Relaxed structures from a DFT study of the etch step (*N)3Si(NH2) + H2O(g) → (*N)2Si(NH2)(OH) + *NH (H2O breaking the Si-N back bond) on amorphous Si3N4 with 4.3 NH2 and 4.3 NH per nm²

They can include metastable forms, forms that only their symmetry keeps from distorting, and reference structures, such as a clean host or a free molecule. Many lattices were held, and may come from another functional. Learned potentials proposed many of the starting structures, and made any amorphous part.

A slab (30 H, 46 N, 1 O and 31 Si atoms), relaxed in r2SCAN+rVV10 with the first 39 atoms held:
108
Lattice="10.7284 0 0 0.5929 10.8538 0 0 0 25" pbc="T T F"
H 2.188 4.547 6
H 5.754 2.33 6.18
H 10.494 4.261 6.169
H 3.997 7.335 6.398
H 6.981 8.052 6.418
H 3.483 2.948 6.589
H 6.258 10.457 6.727
H 5.228 4.859 6.786
Si 1.007 4.577 6.898
H 1.956 8.568 7.009
H 10.335 1.802 7.179
N 3.734 6.919 7.282
Si 5.192 1.868 7.478
N 3.711 2.662 7.536
N 8.811 6.255 7.483
H 2.967 10.382 7.474
N 5.474 0.144 7.553
H 8.732 0.884 7.606
H 11.187 8.916 7.608
N 0.959 6.191 7.706
Si 7.428 7.49 7.714
N 8.138 0.096 7.828
Si 4.791 5.75 7.882
Si 2.231 7.385 7.867
N 10.335 8.554 8.019
N 1.193 3.546 8.275
Si 10.277 6.88 8.401
N 3.258 10.443 8.433
Si 10.619 2.415 8.501
N 6.178 6.616 8.522
Si 6.697 0.455 8.707
N 6.376 2.136 8.839
Si 2.889 3.427 8.774
Si 9.291 9.658 8.783
Si 8.696 4.95 8.914
N 7.897 8.588 8.904
N 9.094 3.269 8.985
N 3.942 4.813 9.137
N 2.371 7.853 9.543
Si 2.261 0.794 9.619
N 0.54 1.136 9.556
Si 3.487 9.26 9.624
Si 7.498 3.028 9.837
N 9.793 5.971 9.786
N 7.276 4.742 9.897
N 3.062 2.267 10.011
N 4.982 8.626 9.982
Si 6.639 8.924 10.036
Si 6.423 6.2 10.215
N 7.102 10.535 10.342
N 9.646 10.529 10.311
Si 3.917 5.091 10.82
N 3.434 10.554 10.804
Si 10.529 0.27 10.894
Si 1.97 7.061 11.102
N 7.003 7.604 11.119
N 5.007 6.279 11.235
N 2.299 5.337 11.285
Si 10.028 5.754 11.445
N 7.789 2.452 11.454
Si 8.429 10.344 11.507
Si 3.642 2.454 11.638
N 4.626 3.791 11.598
Si 4.734 7.948 11.601
N 0.975 9.678 11.591
N 10.513 4.12 11.802
N 0.385 7.054 11.751
N 4.739 1.275 12.248
N 3.05 7.978 12.155
N 10.489 1.357 12.263
Si 9.437 2.773 12.28
N 8.968 8.863 12.347
Si 4.38 10.708 12.261
H 5.187 3.962 12.429
Si 1.425 4.259 12.406
Si 10.643 8.579 12.406
Si 6.453 1.773 12.538
N 8.733 6.047 12.525
N 2.225 2.718 12.625
Si 7.91 7.527 12.56
N 5.26 9.283 12.586
Si 2.149 9.374 12.827
N 7.382 0.385 12.903
H 8.552 5.327 13.219
Si 1.266 1.4 13.252
N 2.947 10.834 13.303
H 5.831 9.15 13.417
H 7.839 10.653 13.717
N 6.207 2.93 13.786
H 4.567 5.458 13.812
H 3.723 6.725 13.763
N 9.033 3.22 13.91
N 0.862 8.82 13.861
N 1.304 4.923 13.995
H 0.897 5.849 14.04
N 7.04 7.699 14.041
H 7.014 3.426 14.15
H 6.22 7.125 14.233
H 9.888 3.54 14.368
O 4.318 6.22 14.351
H 8.707 2.432 14.462
H 5.503 2.733 14.484
H 2.148 4.913 14.556
H 0.962 8.165 14.624
N 0.736 1.749 14.848
H 7.625 7.732 14.867
H 0.121 1.039 15.229
H 1.482 1.916 15.512

A slab (30 H, 46 N, 1 O and 31 Si atoms), relaxed in r2SCAN+rVV10 with the first 39 atoms held:
108
Lattice="10.7284 0 0 0.5929 10.8538 0 0 0 25" pbc="T T F"
H 2.188 4.547 6
H 5.754 2.33 6.18
H 10.494 4.261 6.169
H 3.997 7.335 6.398
H 6.981 8.052 6.418
H 3.483 2.948 6.589
H 6.258 10.457 6.727
H 5.228 4.859 6.786
Si 1.007 4.577 6.898
H 1.956 8.568 7.009
H 10.335 1.802 7.179
N 3.734 6.919 7.282
Si 5.192 1.868 7.478
N 3.711 2.662 7.536
N 8.811 6.255 7.483
H 2.967 10.382 7.474
N 5.474 0.144 7.553
H 8.732 0.884 7.606
H 11.187 8.916 7.608
N 0.959 6.191 7.706
Si 7.428 7.49 7.714
N 8.138 0.096 7.828
Si 4.791 5.75 7.882
Si 2.231 7.385 7.867
N 10.335 8.554 8.019
N 1.193 3.546 8.275
Si 10.277 6.88 8.401
N 3.258 10.443 8.433
Si 10.619 2.415 8.501
N 6.178 6.616 8.522
Si 6.697 0.455 8.707
N 6.376 2.136 8.839
Si 2.889 3.427 8.774
Si 9.291 9.658 8.783
Si 8.696 4.95 8.914
N 7.897 8.588 8.904
N 9.094 3.269 8.985
N 3.942 4.813 9.137
N 2.371 7.853 9.543
N 0.528 1.119 9.547
Si 2.251 0.799 9.621
Si 3.499 9.27 9.629
Si 7.505 3.022 9.839
N 9.829 5.927 9.779
N 7.274 4.737 9.889
N 3.026 2.286 10.031
N 4.988 8.619 9.99
Si 6.646 8.923 10.041
Si 6.454 6.205 10.211
N 7.106 10.535 10.343
N 9.65 10.493 10.32
Si 3.975 5.088 10.815
N 3.435 10.564 10.803
Si 10.532 0.247 10.896
Si 1.946 7.178 11.09
N 7.055 7.594 11.091
N 5.053 6.275 11.251
N 7.795 2.445 11.448
Si 10.103 5.683 11.449
N 2.415 5.483 11.495
Si 8.427 10.336 11.519
N 4.609 3.764 11.598
Si 4.73 7.944 11.608
N 0.984 9.662 11.614
Si 3.592 2.443 11.674
N 11.097 7.073 11.696
N 10.611 4.082 11.865
N 3.061 8.019 12.136
N 4.725 1.265 12.242
N 10.486 1.307 12.268
Si 9.49 2.764 12.276
Si 4.382 10.692 12.265
H 5.156 3.962 12.435
H 2.857 5.763 12.418
Si 10.637 8.564 12.418
N 8.961 8.862 12.393
Si 6.442 1.771 12.52
N 8.774 6.014 12.498
Si 7.942 7.49 12.533
N 5.3 9.275 12.569
N 2.206 2.638 12.715
N 7.368 0.385 12.904
Si 1.495 4.261 12.906
Si 2.149 9.344 12.864
H 8.467 5.258 13.103
Si 1.25 1.32 13.276
N 2.964 10.781 13.331
H 5.785 9.109 13.446
H 7.808 10.652 13.713
N 6.174 2.914 13.786
H 3.653 4.225 13.818
O 2.917 4.84 13.847
N 8.993 3.085 13.915
N 0.866 8.75 13.874
N 7.024 7.577 14.007
H 10.352 5.217 14.142
H 6.987 3.383 14.172
N 0.592 4.95 14.194
H 6.353 6.834 14.174
H 8.576 2.251 14.322
H 5.497 2.655 14.491
H 9.828 3.272 14.469
H 0.992 7.995 14.536
H 7.595 7.68 14.838
N 0.682 1.608 14.873
H 1.087 5.315 14.991
H 10.693 0.958 15.172
H 1.411 1.627 15.576

A slab (30 H, 46 N, 1 O and 31 Si atoms), relaxed in r2SCAN+rVV10 with the first 39 atoms held:
108
Lattice="10.7284 0 0 0.5929 10.8538 0 0 0 25" pbc="T T F"
H 2.188 4.547 6
H 5.754 2.33 6.18
H 10.494 4.261 6.169
H 3.997 7.335 6.398
H 6.981 8.052 6.418
H 3.483 2.948 6.589
H 6.258 10.457 6.727
H 5.228 4.859 6.786
Si 1.007 4.577 6.898
H 1.956 8.568 7.009
H 10.335 1.802 7.179
N 3.734 6.919 7.282
Si 5.192 1.868 7.478
N 3.711 2.662 7.536
N 8.811 6.255 7.483
H 2.967 10.382 7.474
N 5.474 0.144 7.553
H 8.732 0.884 7.606
H 11.187 8.916 7.608
N 0.959 6.191 7.706
Si 7.428 7.49 7.714
N 8.138 0.096 7.828
Si 4.791 5.75 7.882
Si 2.231 7.385 7.867
N 10.335 8.554 8.019
N 1.193 3.546 8.275
Si 10.277 6.88 8.401
N 3.258 10.443 8.433
Si 10.619 2.415 8.501
N 6.178 6.616 8.522
Si 6.697 0.455 8.707
N 6.376 2.136 8.839
Si 2.889 3.427 8.774
Si 9.291 9.658 8.783
Si 8.696 4.95 8.914
N 7.897 8.588 8.904
N 9.094 3.269 8.985
N 3.942 4.813 9.137
N 2.371 7.853 9.543
N 0.504 1.107 9.539
Si 2.233 0.805 9.623
Si 3.466 9.265 9.623
Si 7.502 3.024 9.831
N 9.847 5.897 9.802
N 7.264 4.735 9.884
H 1.652 5.212 10.034
N 4.963 8.631 9.982
Si 6.623 8.919 10.027
N 2.942 2.326 10.093
Si 6.414 6.195 10.213
N 7.072 10.538 10.329
N 9.615 10.492 10.324
Si 3.812 5.169 10.79
N 3.388 10.56 10.799
Si 10.505 0.229 10.887
N 2.137 5.471 10.897
Si 1.879 7.16 11.077
N 7.018 7.592 11.088
N 4.992 6.278 11.22
N 7.734 2.439 11.451
Si 10.049 5.7 11.51
Si 8.377 10.354 11.519
Si 4.689 7.944 11.593
N 0.951 9.643 11.615
Si 3.381 2.521 11.8
N 11.039 7.084 11.762
N 4.197 3.971 11.885
N 10.467 4.095 12.091
N 3.022 7.952 12.134
N 4.604 1.348 12.238
Si 4.329 10.716 12.244
N 10.42 1.274 12.258
Si 9.359 2.687 12.351
Si 10.583 8.582 12.448
N 8.906 8.898 12.416
Si 6.328 1.788 12.506
H 5.042 4.027 12.451
N 8.668 6.021 12.492
Si 7.885 7.519 12.544
N 5.255 9.299 12.543
N 7.232 0.388 12.889
N 2.036 2.605 12.926
Si 2.125 9.286 12.855
H 3.118 4.989 13.129
Si 1.123 4.105 13.248
Si 1.139 1.197 13.343
H 8.623 5.419 13.305
N 2.925 10.733 13.327
H 5.663 9.118 13.456
O 2.279 5.235 13.552
N 6.103 2.983 13.717
H 7.641 10.644 13.684
N 0.83 8.764 13.898
N 8.86 2.756 14.02
N 6.987 7.618 14.029
H 6.911 3.419 14.146
H 8.228 1.975 14.178
H 5.317 2.881 14.344
H 6.414 6.818 14.273
H 0.947 7.983 14.533
H 9.678 2.462 14.572
N 0.369 4.31 14.764
H 7.545 7.875 14.834
N 0.456 1.22 14.934
H 10.137 4.132 14.996
H 0.042 0.311 15.134
H 0.937 4.602 15.542
H 1.133 1.42 15.661

A slab (30 H, 46 N, 1 O and 31 Si atoms), relaxed in r2SCAN+rVV10 with the first 39 atoms held:
108
Lattice="10.7284 0 0 0.5929 10.8538 0 0 0 25" pbc="T T F"
H 2.188 4.547 6
H 5.754 2.33 6.18
H 10.494 4.261 6.169
H 3.997 7.335 6.398
H 6.981 8.052 6.418
H 3.483 2.948 6.589
H 6.258 10.457 6.727
H 5.228 4.859 6.786
Si 1.007 4.577 6.898
H 1.956 8.568 7.009
H 10.335 1.802 7.179
N 3.734 6.919 7.282
Si 5.192 1.868 7.478
N 3.711 2.662 7.536
N 8.811 6.255 7.483
H 2.967 10.382 7.474
N 5.474 0.144 7.553
H 8.732 0.884 7.606
H 11.187 8.916 7.608
N 0.959 6.191 7.706
Si 7.428 7.49 7.714
N 8.138 0.096 7.828
Si 4.791 5.75 7.882
Si 2.231 7.385 7.867
N 10.335 8.554 8.019
N 1.193 3.546 8.275
Si 10.277 6.88 8.401
N 3.258 10.443 8.433
Si 10.619 2.415 8.501
N 6.178 6.616 8.522
Si 6.697 0.455 8.707
N 6.376 2.136 8.839
Si 2.889 3.427 8.774
Si 9.291 9.658 8.783
Si 8.696 4.95 8.914
N 7.897 8.588 8.904
N 9.094 3.269 8.985
N 3.942 4.813 9.137
N 2.371 7.853 9.543
Si 2.261 0.795 9.617
N 0.538 1.135 9.557
Si 3.486 9.26 9.626
Si 7.497 3.029 9.839
N 9.803 5.958 9.787
N 7.273 4.74 9.891
N 3.065 2.266 10.009
N 4.979 8.623 9.994
Si 6.637 8.917 10.037
Si 6.423 6.198 10.215
N 7.096 10.531 10.343
N 9.639 10.522 10.314
Si 3.911 5.099 10.823
N 3.429 10.557 10.805
Si 10.518 0.272 10.89
Si 1.959 7.068 11.093
N 7.034 7.59 11.097
N 5.011 6.281 11.246
N 2.283 5.347 11.254
N 7.787 2.463 11.461
Si 10.041 5.749 11.451
Si 8.418 10.346 11.51
Si 3.633 2.451 11.64
N 4.607 3.797 11.616
Si 4.699 7.941 11.609
N 0.965 9.692 11.606
N 11.104 7.071 11.741
N 10.532 4.123 11.844
N 3.032 7.989 12.138
N 4.735 1.273 12.244
N 10.469 1.36 12.259
Si 9.437 2.785 12.282
Si 4.386 10.702 12.254
Si 1.471 4.28 12.414
Si 10.633 8.585 12.414
N 8.955 8.871 12.373
Si 6.445 1.784 12.547
H 5.062 4.032 12.492
N 8.732 6.035 12.514
Si 7.917 7.515 12.54
N 2.199 2.691 12.611
N 5.265 9.273 12.581
Si 2.146 9.362 12.829
N 7.381 0.397 12.901
Si 1.257 1.369 13.215
H 8.565 5.329 13.223
N 2.953 10.823 13.308
H 5.771 9.115 13.448
H 7.831 10.668 13.715
N 6.188 2.869 13.841
N 9.014 3.213 13.908
N 1.656 5.066 13.923
H 1.531 6.07 13.911
N 0.857 8.817 13.869
N 7.027 7.638 14.03
H 6.92 3.465 14.196
H 6.354 6.902 14.216
H 5.364 2.801 14.416
H 9.736 3.69 14.436
H 8.616 2.486 14.49
H 0.949 8.144 14.617
H 1.307 4.675 14.791
H 7.622 7.733 14.845
N 0.737 1.565 14.879
H 10.558 1.124 14.999
H 1.385 1.047 15.468
H 0.47 3.014 15.869
O 0.215 3.856 16.334
H 0.545 3.769 17.231

A slab (30 H, 46 N, 1 O and 31 Si atoms), relaxed in r2SCAN+rVV10 with the first 39 atoms held:
108
Lattice="10.7284 0 0 0.5929 10.8538 0 0 0 25" pbc="T T F"
H 2.188 4.547 6
H 5.754 2.33 6.18
H 10.494 4.261 6.169
H 3.997 7.335 6.398
H 6.981 8.052 6.418
H 3.483 2.948 6.589
H 6.258 10.457 6.727
H 5.228 4.859 6.786
Si 1.007 4.577 6.898
H 1.956 8.568 7.009
H 10.335 1.802 7.179
N 3.734 6.919 7.282
Si 5.192 1.868 7.478
N 3.711 2.662 7.536
N 8.811 6.255 7.483
H 2.967 10.382 7.474
N 5.474 0.144 7.553
H 8.732 0.884 7.606
H 11.187 8.916 7.608
N 0.959 6.191 7.706
Si 7.428 7.49 7.714
N 8.138 0.096 7.828
Si 4.791 5.75 7.882
Si 2.231 7.385 7.867
N 10.335 8.554 8.019
N 1.193 3.546 8.275
Si 10.277 6.88 8.401
N 3.258 10.443 8.433
Si 10.619 2.415 8.501
N 6.178 6.616 8.522
Si 6.697 0.455 8.707
N 6.376 2.136 8.839
Si 2.889 3.427 8.774
Si 9.291 9.658 8.783
Si 8.696 4.95 8.914
N 7.897 8.588 8.904
N 9.094 3.269 8.985
N 3.942 4.813 9.137
N 2.371 7.853 9.543
Si 2.258 0.79 9.621
N 0.539 1.139 9.554
Si 3.495 9.257 9.625
Si 7.485 3.032 9.842
N 9.811 5.967 9.775
N 7.283 4.745 9.901
N 3.031 2.279 10.031
N 4.993 8.626 9.996
Si 6.65 8.922 10.045
Si 6.451 6.214 10.218
N 7.112 10.533 10.344
N 9.651 10.528 10.317
Si 3.973 5.105 10.816
N 3.431 10.552 10.801
Si 10.532 0.276 10.902
H 0.301 3.685 11.051
Si 1.996 7.081 11.135
N 7.068 7.599 11.103
N 5.05 6.296 11.253
N 2.409 5.384 11.443
Si 10.049 5.745 11.432
N 7.729 2.422 11.452
N 4.722 3.773 11.53
Si 8.434 10.33 11.515
Si 3.682 2.469 11.627
Si 4.72 7.961 11.617
N 0.968 9.696 11.615
N 10.296 4.044 11.659
N 0.397 7.058 11.72
N 4.745 1.255 12.204
N 10.527 1.401 12.246
N 3.056 8.031 12.157
Si 9.338 2.719 12.273
Si 4.373 10.712 12.259
H 5.072 4.062 12.44
Si 10.66 8.565 12.416
N 8.983 8.864 12.38
Si 6.426 1.745 12.54
N 8.785 6.042 12.547
Si 7.948 7.51 12.553
N 5.27 9.292 12.592
N 2.367 2.809 12.747
Si 2.141 9.408 12.847
N 7.378 0.372 12.899
Si 2.249 4.546 13.012
Si 1.302 1.503 13.242
H 8.59 5.305 13.22
N 2.342 0.036 13.293
H 5.819 9.151 13.435
H 10.85 4.652 13.682
H 7.931 10.696 13.758
N 6.187 2.776 13.898
N 8.995 3.199 13.898
H 3.752 6.078 13.857
N 0.885 8.785 13.873
H 6.71 3.632 14.013
O 0.99 4.954 13.97
N 3.605 5.078 13.973
N 7.03 7.626 14.025
H 5.237 2.897 14.218
H 6.367 6.877 14.198
H 8.272 2.672 14.376
H 9.845 3.064 14.457
H 1.027 8.025 14.528
N 0.729 1.859 14.83
H 7.608 7.729 14.852
H 3.457 4.911 14.963
H 0.149 1.119 15.213
H 1.459 2.07 15.5

A slab (30 H, 46 N, 1 O and 31 Si atoms), relaxed in r2SCAN+rVV10 with the first 39 atoms held:
108
Lattice="10.7284 0 0 0.5929 10.8538 0 0 0 25" pbc="T T F"
H 2.188 4.547 6
H 5.754 2.33 6.18
H 10.494 4.261 6.169
H 3.997 7.335 6.398
H 6.981 8.052 6.418
H 3.483 2.948 6.589
H 6.258 10.457 6.727
H 5.228 4.859 6.786
Si 1.007 4.577 6.898
H 1.956 8.568 7.009
H 10.335 1.802 7.179
N 3.734 6.919 7.282
Si 5.192 1.868 7.478
N 3.711 2.662 7.536
N 8.811 6.255 7.483
H 2.967 10.382 7.474
N 5.474 0.144 7.553
H 8.732 0.884 7.606
H 11.187 8.916 7.608
N 0.959 6.191 7.706
Si 7.428 7.49 7.714
N 8.138 0.096 7.828
Si 4.791 5.75 7.882
Si 2.231 7.385 7.867
N 10.335 8.554 8.019
N 1.193 3.546 8.275
Si 10.277 6.88 8.401
N 3.258 10.443 8.433
Si 10.619 2.415 8.501
N 6.178 6.616 8.522
Si 6.697 0.455 8.707
N 6.376 2.136 8.839
Si 2.889 3.427 8.774
Si 9.291 9.658 8.783
Si 8.696 4.95 8.914
N 7.897 8.588 8.904
N 9.094 3.269 8.985
N 3.942 4.813 9.137
N 2.371 7.853 9.543
Si 2.262 0.793 9.623
N 0.542 1.146 9.561
Si 3.494 9.256 9.625
Si 7.484 3.03 9.844
N 9.805 5.978 9.773
N 7.28 4.743 9.896
N 3.037 2.285 10.034
N 4.994 8.628 9.997
Si 6.652 8.92 10.046
Si 6.45 6.21 10.217
N 7.116 10.531 10.344
N 9.654 10.532 10.315
Si 3.972 5.098 10.821
N 3.429 10.551 10.8
Si 10.532 0.281 10.906
H 0.263 3.69 10.902
Si 2 7.076 11.133
N 7.066 7.595 11.102
N 5.047 6.294 11.249
N 2.402 5.375 11.439
Si 10.065 5.735 11.425
N 7.721 2.425 11.458
Si 8.438 10.331 11.512
Si 3.677 2.47 11.637
N 4.727 3.779 11.577
N 10.317 4.031 11.58
Si 4.724 7.959 11.616
N 0.97 9.699 11.615
N 0.404 7.056 11.719
N 4.749 1.253 12.173
N 3.06 8.027 12.155
N 10.516 1.399 12.259
Si 9.357 2.742 12.258
Si 4.376 10.711 12.254
Si 10.663 8.563 12.411
N 8.986 8.862 12.372
Si 6.429 1.728 12.548
H 5.011 4.129 12.49
N 8.787 6.03 12.525
Si 7.958 7.501 12.544
N 5.276 9.292 12.59
N 2.354 2.796 12.75
Si 2.145 9.403 12.844
N 7.386 0.363 12.909
Si 2.193 4.53 13.005
Si 1.296 1.491 13.247
N 2.346 0.029 13.295
H 8.679 5.345 13.266
H 5.802 9.138 13.445
H 7.909 10.646 13.739
H 10.794 4.478 13.83
H 3.735 6.061 13.823
N 9.047 3.287 13.859
N 0.887 8.781 13.872
N 6.237 2.701 13.988
O 0.928 4.905 13.963
N 3.546 5.073 13.972
N 7.049 7.613 14.023
H 8.071 3.36 14.137
H 5.303 3.055 14.167
H 6.438 6.825 14.218
H 1.03 8.015 14.518
H 9.633 2.849 14.567
N 0.71 1.813 14.842
H 6.546 2.217 14.824
H 7.634 7.76 14.838
H 3.379 4.946 14.965
H 0.236 1.004 15.234
H 1.426 2.102 15.497

A slab (30 H, 46 N, 1 O and 31 Si atoms), relaxed in r2SCAN+rVV10 with the first 39 atoms held:
108
Lattice="10.7284 0 0 0.5929 10.8538 0 0 0 25" pbc="T T F"
H 2.188 4.547 6
H 5.754 2.33 6.18
H 10.494 4.261 6.169
H 3.997 7.335 6.398
H 6.981 8.052 6.418
H 3.483 2.948 6.589
H 6.258 10.457 6.727
H 5.228 4.859 6.786
Si 1.007 4.577 6.898
H 1.956 8.568 7.009
H 10.335 1.802 7.179
N 3.734 6.919 7.282
Si 5.192 1.868 7.478
N 3.711 2.662 7.536
N 8.811 6.255 7.483
H 2.967 10.382 7.474
N 5.474 0.144 7.553
H 8.732 0.884 7.606
H 11.187 8.916 7.608
N 0.959 6.191 7.706
Si 7.428 7.49 7.714
N 8.138 0.096 7.828
Si 4.791 5.75 7.882
Si 2.231 7.385 7.867
N 10.335 8.554 8.019
N 1.193 3.546 8.275
Si 10.277 6.88 8.401
N 3.258 10.443 8.433
Si 10.619 2.415 8.501
N 6.178 6.616 8.522
Si 6.697 0.455 8.707
N 6.376 2.136 8.839
Si 2.889 3.427 8.774
Si 9.291 9.658 8.783
Si 8.696 4.95 8.914
N 7.897 8.588 8.904
N 9.094 3.269 8.985
N 3.942 4.813 9.137
N 2.371 7.853 9.543
Si 2.258 0.79 9.62
N 0.538 1.139 9.556
Si 3.497 9.257 9.627
Si 7.491 3.024 9.843
N 9.806 5.985 9.78
N 7.285 4.742 9.908
N 3.035 2.275 10.024
N 4.992 8.619 10.001
Si 6.651 8.919 10.048
Si 6.455 6.214 10.218
N 7.111 10.531 10.346
N 9.651 10.527 10.315
Si 3.974 5.114 10.813
N 3.436 10.553 10.8
Si 10.531 0.274 10.903
H 0.286 3.682 10.998
Si 2 7.077 11.14
N 7.076 7.595 11.102
N 5.061 6.293 11.269
N 7.736 2.397 11.445
N 2.41 5.381 11.429
Si 10.044 5.727 11.432
N 4.688 3.779 11.535
Si 8.436 10.336 11.513
Si 3.673 2.46 11.627
N 10.279 4.034 11.604
Si 4.714 7.961 11.626
N 0.969 9.683 11.601
N 0.408 7.028 11.781
N 4.752 1.26 12.207
N 3.052 8.037 12.154
N 10.516 1.389 12.255
Si 9.353 2.728 12.262
H 5.27 3.947 12.349
Si 4.377 10.716 12.261
Si 10.66 8.57 12.421
N 8.987 8.861 12.371
Si 6.438 1.736 12.549
N 8.799 6.045 12.567
Si 7.954 7.509 12.552
N 5.273 9.293 12.593
N 2.346 2.803 12.72
Si 2.146 9.419 12.839
N 7.39 0.366 12.913
Si 2.307 4.533 13.012
Si 1.293 1.511 13.249
H 8.552 5.282 13.195
N 2.344 0.041 13.288
H 5.824 9.157 13.436
H 4.473 5.335 13.636
H 0.612 5.799 13.613
H 7.903 10.659 13.75
N 6.192 2.837 13.829
N 8.997 3.263 13.87
O 1.026 4.985 13.934
N 0.88 8.822 13.873
N 7.047 7.655 14.03
H 6.905 3.479 14.144
N 3.629 4.972 14.056
H 6.355 6.938 14.22
H 5.297 2.948 14.283
H 9.882 3.529 14.306
H 8.59 2.55 14.466
H 1.008 8.144 14.612
N 0.755 1.883 14.835
H 3.33 5.609 14.785
H 7.637 7.738 14.85
H 0.087 1.225 15.218
H 1.498 2.024 15.508

A slab (30 H, 46 N, 1 O and 31 Si atoms), relaxed in r2SCAN+rVV10 with the first 39 atoms held:
108
Lattice="10.7284 0 0 0.5929 10.8538 0 0 0 25" pbc="T T F"
H 2.188 4.547 6
H 5.754 2.33 6.18
H 10.494 4.26 6.169
H 3.997 7.335 6.398
H 6.981 8.052 6.418
H 3.483 2.948 6.589
H 6.258 10.457 6.727
H 5.228 4.858 6.786
Si 1.007 4.578 6.898
H 1.956 8.568 7.009
H 10.335 1.802 7.178
N 3.734 6.919 7.282
Si 5.192 1.868 7.478
N 3.711 2.662 7.536
N 8.811 6.255 7.483
H 2.967 10.382 7.474
N 5.474 0.144 7.553
H 8.732 0.884 7.606
H 11.187 8.916 7.608
N 0.959 6.191 7.706
Si 7.428 7.49 7.714
N 8.138 0.096 7.828
Si 4.791 5.75 7.882
Si 2.231 7.385 7.867
N 10.335 8.554 8.019
N 1.193 3.546 8.276
Si 10.277 6.88 8.401
N 3.258 10.443 8.433
Si 10.619 2.415 8.501
N 6.178 6.616 8.522
Si 6.696 0.455 8.708
N 6.376 2.136 8.84
Si 2.89 3.427 8.774
Si 9.291 9.658 8.783
Si 8.696 4.95 8.914
N 7.897 8.588 8.904
N 9.094 3.269 8.985
N 3.942 4.813 9.137
N 2.371 7.853 9.543
Si 2.259 0.79 9.617
N 0.54 1.144 9.561
Si 3.492 9.257 9.629
Si 7.488 3.027 9.84
N 9.809 5.975 9.781
N 7.28 4.742 9.901
N 3.048 2.268 10.011
N 4.991 8.627 10.001
Si 6.65 8.923 10.045
Si 6.455 6.214 10.22
N 7.115 10.531 10.346
N 9.654 10.529 10.314
Si 3.972 5.112 10.81
N 3.428 10.555 10.804
Si 10.532 0.277 10.905
H 0.298 3.678 11.034
Si 1.997 7.079 11.142
N 7.064 7.603 11.105
N 5.054 6.295 11.267
N 7.733 2.399 11.441
N 2.406 5.378 11.44
Si 10.056 5.733 11.445
N 4.717 3.777 11.513
Si 8.44 10.333 11.513
Si 3.705 2.453 11.598
N 10.285 4.036 11.629
Si 4.719 7.966 11.623
N 0.966 9.698 11.62
N 0.405 7.046 11.746
N 4.763 1.247 12.186
N 3.055 8.042 12.15
N 10.519 1.403 12.256
Si 9.341 2.733 12.254
Si 4.374 10.715 12.262
H 5.23 3.981 12.363
Si 10.663 8.562 12.422
N 8.988 8.863 12.373
Si 6.436 1.732 12.546
N 8.772 6.037 12.536
Si 7.954 7.511 12.549
N 5.268 9.295 12.601
N 2.388 2.789 12.69
Si 2.141 9.411 12.85
N 7.403 0.372 12.911
Si 2.322 4.52 13.009
Si 1.313 1.518 13.209
H 8.578 5.31 13.218
N 2.337 0.045 13.3
H 5.814 9.151 13.445
H 4.369 5.615 13.538
H 7.912 10.664 13.747
N 6.164 2.783 13.868
N 8.923 3.237 13.859
N 0.886 8.789 13.879
O 1.062 4.803 14.02
N 3.673 5.031 13.985
N 7.061 7.654 14.037
H 6.816 3.513 14.114
H 5.226 2.967 14.197
H 6.441 6.887 14.275
H 8.464 2.543 14.438
H 9.73 3.582 14.362
H 0.843 3.951 14.458
H 1.031 8.031 14.535
N 0.811 2.008 14.805
H 3.36 5.493 14.83
H 7.658 7.827 14.837
H 10.723 1.513 15.147
H 1.555 1.883 15.485
